Relaxed surfaces of GaMo2B2 (P4/mbm)

Miller indices refer to the conventional cell with roughly a = 5.9 Å, c = 3.2 Å. A slab's termination, or an adsorbate's site, needn't be the most stable one. Unless it was free, the lattice is the bulk crystal's, which may come from another functional.

A (201) slab (16 B, 8 Ga and 16 Mo atoms), relaxed in RPBE:
40
Lattice="5.9244 0 0 0 8.7263 0 0 0 22.0518" pbc="T T F"
Ga 2.881 0.509 7.337
Ga 0.081 4.872 7.337
B 5.217 0.746 7.439
B 3.669 5.109 7.439
Mo 4.163 2.887 7.592
Mo 4.724 7.25 7.592
Mo 0.869 2.265 8.112
B 2.307 4.283 8.124
Mo 2.094 6.628 8.112
B 0.655 8.646 8.124
B 5.226 3.137 9.539
B 3.661 7.5 9.539
Mo 4.855 0.794 9.688
Mo 4.032 5.157 9.688
Ga 2.938 2.696 9.9
Ga 0.024 7.059 9.9
Mo 1.933 0.218 10.237
Mo 1.029 4.581 10.237
B 0.616 2.24 10.39
B 2.346 6.604 10.39
B 3.578 1.135 11.662
B 5.309 5.498 11.662
Mo 4.895 3.157 11.814
Mo 3.992 7.52 11.814
Ga 5.9 0.679 12.151
Ga 2.987 5.042 12.151
Mo 1.892 2.581 12.364
Mo 1.07 6.944 12.364
B 2.263 0.238 12.513
B 0.699 4.601 12.513
Mo 3.831 1.11 13.94
B 3.617 3.455 13.928
Mo 5.056 5.473 13.94
B 5.269 7.818 13.928
Mo 1.201 0.488 14.459
Mo 1.761 4.851 14.459
B 2.255 2.629 14.613
B 0.707 6.992 14.613
Ga 5.844 2.866 14.714
Ga 3.043 7.229 14.714

A (201) slab with C added as an adsorbate (32 B, 1 C, 16 Ga and 32 Mo atoms), relaxed in RPBE with the first 40 atoms held:
81
Lattice="5.9244 8.7263 0 -5.9244 8.7263 0 0 0 22.0518" pbc="T T F"
Ga 0.081 4.872 6.087
Ga -3.043 9.235 6.087
Ga 2.881 9.235 6.087
Ga 0.081 13.598 6.087
B -2.255 5.109 6.189
B -0.707 9.472 6.189
B 5.217 9.472 6.189
B -2.255 13.835 6.189
Mo -1.761 2.887 6.342
Mo -1.201 7.25 6.342
Mo 4.724 7.25 6.342
Mo -1.761 11.613 6.342
Mo 0.869 2.265 6.862
B 2.307 4.283 6.874
Mo -3.831 6.628 6.862
Mo 2.094 6.628 6.862
B -5.269 8.646 6.874
B 0.655 8.646 6.874
Mo 0.869 10.991 6.862
B 2.307 13.009 6.874
B -0.699 3.137 8.289
B -2.263 7.5 8.289
B 3.661 7.5 8.289
B -0.699 11.864 8.289
Mo -1.892 5.157 8.438
Mo -1.07 9.52 8.438
Mo 4.855 9.52 8.438
Mo -1.892 13.883 8.438
Ga 0.024 7.059 8.65
Ga -2.987 11.422 8.65
Ga 2.938 11.422 8.65
Ga 0.024 15.785 8.65
Mo 1.029 4.581 8.987
Mo -3.992 8.944 8.987
Mo 1.933 8.944 8.987
Mo 1.029 13.307 8.987
B 0.616 2.24 9.14
B -3.578 6.604 9.14
B 2.346 6.604 9.14
B 0.616 10.967 9.14
B -0.612 5.51 10.399
B -2.365 9.86 10.409
B 3.583 9.857 10.417
B -0.623 14.218 10.413
Mo -1.041 3.162 10.561
Mo -1.939 7.522 10.556
Mo 3.995 7.512 10.558
Mo -1.03 11.868 10.565
Ga -0.034 0.677 10.864
Ga -2.954 5.044 10.89
Ga 2.977 5.034 10.9
Ga 0.001 9.392 10.872
Mo 1.072 6.94 11.107
Mo 1.897 11.305 11.113
Mo 1.055 15.677 11.105
Mo -4.03 11.287 11.168
B 0.685 4.595 11.273
B -3.624 8.951 11.328
B 2.275 8.956 11.265
B 0.695 13.331 11.257
B -2.334 12.242 12.585
B -2.329 3.458 12.672
Mo -0.907 5.51 12.662
B -0.636 7.831 12.686
Mo -1.992 9.829 12.749
Mo 3.842 9.835 12.699
Mo -0.876 14.192 12.694
B 5.223 7.791 12.773
Mo 1.742 4.859 13.223
Mo 1.205 9.22 13.202
Mo -4.791 9.255 13.225
Mo 1.745 13.588 13.208
Ga -2.926 7.204 13.319
Ga -0.178 2.956 13.449
B 0.702 6.974 13.357
B 2.252 11.348 13.366
B 0.703 15.715 13.362
Ga 3.035 7.224 13.469
Ga -0.058 11.606 13.477
B -3.57 11.43 13.561
C -3.324 10.08 14.272

A (201) slab with O added as an adsorbate (32 B, 16 Ga, 32 Mo and 1 O atoms), relaxed in RPBE with the first 40 atoms held:
81
Lattice="5.9244 8.7263 0 -5.9244 8.7263 0 0 0 22.0518" pbc="T T F"
Ga 0.081 4.872 6.087
Ga -3.043 9.235 6.087
Ga 2.881 9.235 6.087
Ga 0.081 13.598 6.087
B -2.255 5.109 6.189
B -0.707 9.472 6.189
B 5.217 9.472 6.189
B -2.255 13.835 6.189
Mo -1.761 2.887 6.342
Mo -1.201 7.25 6.342
Mo 4.724 7.25 6.342
Mo -1.761 11.613 6.342
Mo 0.869 2.265 6.862
B 2.307 4.283 6.874
Mo -3.831 6.628 6.862
Mo 2.094 6.628 6.862
B -5.269 8.646 6.874
B 0.655 8.646 6.874
Mo 0.869 10.991 6.862
B 2.307 13.009 6.874
B -0.699 3.137 8.289
B -2.263 7.5 8.289
B 3.661 7.5 8.289
B -0.699 11.864 8.289
Mo -1.892 5.157 8.438
Mo -1.07 9.52 8.438
Mo 4.855 9.52 8.438
Mo -1.892 13.883 8.438
Ga 0.024 7.059 8.65
Ga -2.987 11.422 8.65
Ga 2.938 11.422 8.65
Ga 0.024 15.785 8.65
Mo 1.029 4.581 8.987
Mo -3.992 8.944 8.987
Mo 1.933 8.944 8.987
Mo 1.029 13.307 8.987
B 0.616 2.24 9.14
B -3.578 6.604 9.14
B 2.346 6.604 9.14
B 0.616 10.967 9.14
B -0.597 5.502 10.425
B -2.338 9.855 10.409
B 3.578 9.867 10.4
B -0.618 14.225 10.41
Mo -1.024 3.159 10.558
Mo -1.929 7.506 10.565
Mo 3.993 7.523 10.566
Mo -1.022 11.88 10.557
Ga -0.014 0.677 10.892
Ga -2.941 5.037 10.892
Ga 2.992 5.035 10.889
Ga -0.017 9.4 10.897
Mo -4.027 11.308 11.108
Mo 1.891 11.314 11.102
Mo 1.069 15.669 11.111
Mo 1.086 6.931 11.172
B 0.684 4.583 11.295
B -3.66 8.966 11.255
B 2.274 8.964 11.276
B 0.696 13.326 11.258
B -0.662 7.873 12.563
B -2.308 3.482 12.664
Mo -0.894 5.459 12.717
B 5.286 7.831 12.668
Mo -2.098 9.837 12.686
Mo 3.868 9.872 12.658
B -2.293 12.174 12.671
Mo -0.87 14.203 12.687
Mo 1.792 4.841 13.221
Mo -4.701 9.211 13.208
Mo 1.203 9.248 13.221
Mo 1.745 13.576 13.204
B 2.277 11.347 13.346
B -3.67 11.368 13.343
Ga -0.06 2.835 13.378
Ga 3.107 7.304 13.424
B 0.706 15.711 13.361
Ga -2.884 7.221 13.457
Ga -0.102 11.606 13.471
B 0.597 7.157 13.591
O 0.431 6.015 14.377

A (201) slab with O added as an adsorbate (32 B, 16 Ga, 32 Mo and 1 O atoms), relaxed in RPBE with the first 40 atoms held:
81
Lattice="5.9244 8.7263 0 -5.9244 8.7263 0 0 0 22.0518" pbc="T T F"
Ga 0.081 4.872 6.087
Ga -3.043 9.235 6.087
Ga 2.881 9.235 6.087
Ga 0.081 13.598 6.087
B -2.255 5.109 6.189
B -0.707 9.472 6.189
B 5.217 9.472 6.189
B -2.255 13.835 6.189
Mo -1.761 2.887 6.342
Mo -1.201 7.25 6.342
Mo 4.724 7.25 6.342
Mo -1.761 11.613 6.342
Mo 0.869 2.265 6.862
B 2.307 4.283 6.874
Mo -3.831 6.628 6.862
Mo 2.094 6.628 6.862
B -5.269 8.646 6.874
B 0.655 8.646 6.874
Mo 0.869 10.991 6.862
B 2.307 13.009 6.874
B -0.699 3.137 8.289
B -2.263 7.5 8.289
B 3.661 7.5 8.289
B -0.699 11.864 8.289
Mo -1.892 5.157 8.438
Mo -1.07 9.52 8.438
Mo 4.855 9.52 8.438
Mo -1.892 13.883 8.438
Ga 0.024 7.059 8.65
Ga -2.987 11.422 8.65
Ga 2.938 11.422 8.65
Ga 0.024 15.785 8.65
Mo 1.029 4.581 8.987
Mo -3.992 8.944 8.987
Mo 1.933 8.944 8.987
Mo 1.029 13.307 8.987
B 0.616 2.24 9.14
B -3.578 6.604 9.14
B 2.346 6.604 9.14
B 0.616 10.967 9.14
B -0.619 5.495 10.41
B -2.34 9.86 10.408
B 3.576 9.871 10.402
B -0.613 14.233 10.41
Mo -1.032 3.151 10.564
Mo -1.926 7.514 10.566
Mo 3.994 7.521 10.555
Mo -1.017 11.888 10.593
Ga -0.017 0.67 10.883
Ga -2.937 5.039 10.897
Ga 3.008 5.052 10.916
Ga -0.014 9.401 10.914
Mo 1.073 6.932 11.108
Mo -4.041 11.309 11.106
Mo 1.892 11.312 11.144
Mo 1.074 15.663 11.098
B 0.695 4.6 11.262
B -3.664 8.965 11.25
B 2.277 8.962 11.258
B 0.706 13.337 11.269
B -2.347 12.163 12.58
B -2.331 3.468 12.7
Mo -0.871 5.47 12.691
B -0.634 7.817 12.662
B 5.267 7.803 12.661
Mo -2.117 9.826 12.686
Mo 3.875 9.837 12.67
Mo -0.828 14.232 12.727
Mo 1.766 4.844 13.209
Mo -4.73 9.234 13.198
Mo 1.259 9.158 13.225
Mo 1.739 13.551 13.258
B 0.762 15.775 13.315
B 0.711 6.963 13.355
Ga -2.895 7.219 13.42
B 2.296 11.276 13.391
B -3.675 11.361 13.361
Ga -0.087 2.886 13.467
Ga 3.083 7.22 13.468
Ga -0.123 11.307 13.691
O 0.016 13.096 14.294

A (201) slab (32 B, 16 Ga and 32 Mo atoms), relaxed in RPBE with the first 40 atoms held:
80
Lattice="5.9244 8.7263 0 -5.9244 8.7263 0 0 0 22.0518" pbc="T T F"
Ga 0.081 4.872 6.087
Ga -3.043 9.235 6.087
Ga 2.881 9.235 6.087
Ga 0.081 13.598 6.087
B -2.255 5.109 6.189
B -0.707 9.472 6.189
B 5.217 9.472 6.189
B -2.255 13.835 6.189
Mo -1.761 2.887 6.342
Mo -1.201 7.25 6.342
Mo 4.724 7.25 6.342
Mo -1.761 11.613 6.342
Mo 0.869 2.265 6.862
B 2.307 4.283 6.874
Mo -3.831 6.628 6.862
Mo 2.094 6.628 6.862
B -5.269 8.646 6.874
B 0.655 8.646 6.874
Mo 0.869 10.991 6.862
B 2.307 13.009 6.874
B -0.699 3.137 8.289
B -2.263 7.5 8.289
B 3.661 7.5 8.289
B -0.699 11.864 8.289
Mo -1.892 5.157 8.438
Mo -1.07 9.52 8.438
Mo 4.855 9.52 8.438
Mo -1.892 13.883 8.438
Ga 0.024 7.059 8.65
Ga -2.987 11.422 8.65
Ga 2.938 11.422 8.65
Ga 0.024 15.785 8.65
Mo 1.029 4.581 8.987
Mo -3.992 8.944 8.987
Mo 1.933 8.944 8.987
Mo 1.029 13.307 8.987
B 0.616 2.24 9.14
B -3.578 6.604 9.14
B 2.346 6.604 9.14
B 0.616 10.967 9.14
B -0.616 5.495 10.412
B -2.347 9.861 10.411
B 3.578 9.86 10.409
B -0.615 14.224 10.411
Mo -1.03 3.155 10.563
Mo -1.931 7.522 10.565
Mo 3.992 7.52 10.565
Mo -1.03 11.885 10.564
Ga -0.024 0.678 10.903
Ga -2.937 5.042 10.902
Ga 2.986 5.043 10.904
Ga -0.024 9.406 10.905
Mo 1.07 6.942 11.115
Mo -4.031 11.307 11.114
Mo 1.892 11.307 11.114
Mo 1.071 15.669 11.112
B 0.697 4.597 11.263
B -3.662 8.963 11.262
B 2.264 8.964 11.262
B 0.699 13.326 11.262
B -2.307 3.454 12.676
Mo -0.869 5.472 12.69
B -0.656 7.819 12.677
B 5.267 7.818 12.678
Mo -2.096 9.833 12.692
Mo 3.831 9.835 12.689
B -2.304 12.18 12.683
Mo -0.867 14.198 12.691
Mo 1.759 4.851 13.212
Mo -4.721 9.214 13.212
Mo 1.203 9.21 13.213
Mo 1.761 13.576 13.21
B 0.705 6.992 13.36
B -3.671 11.355 13.362
B 2.255 11.354 13.36
B 0.707 15.718 13.359
Ga -0.082 2.864 13.464
Ga -2.88 7.226 13.463
Ga 3.048 7.227 13.464
Ga -0.086 11.589 13.463
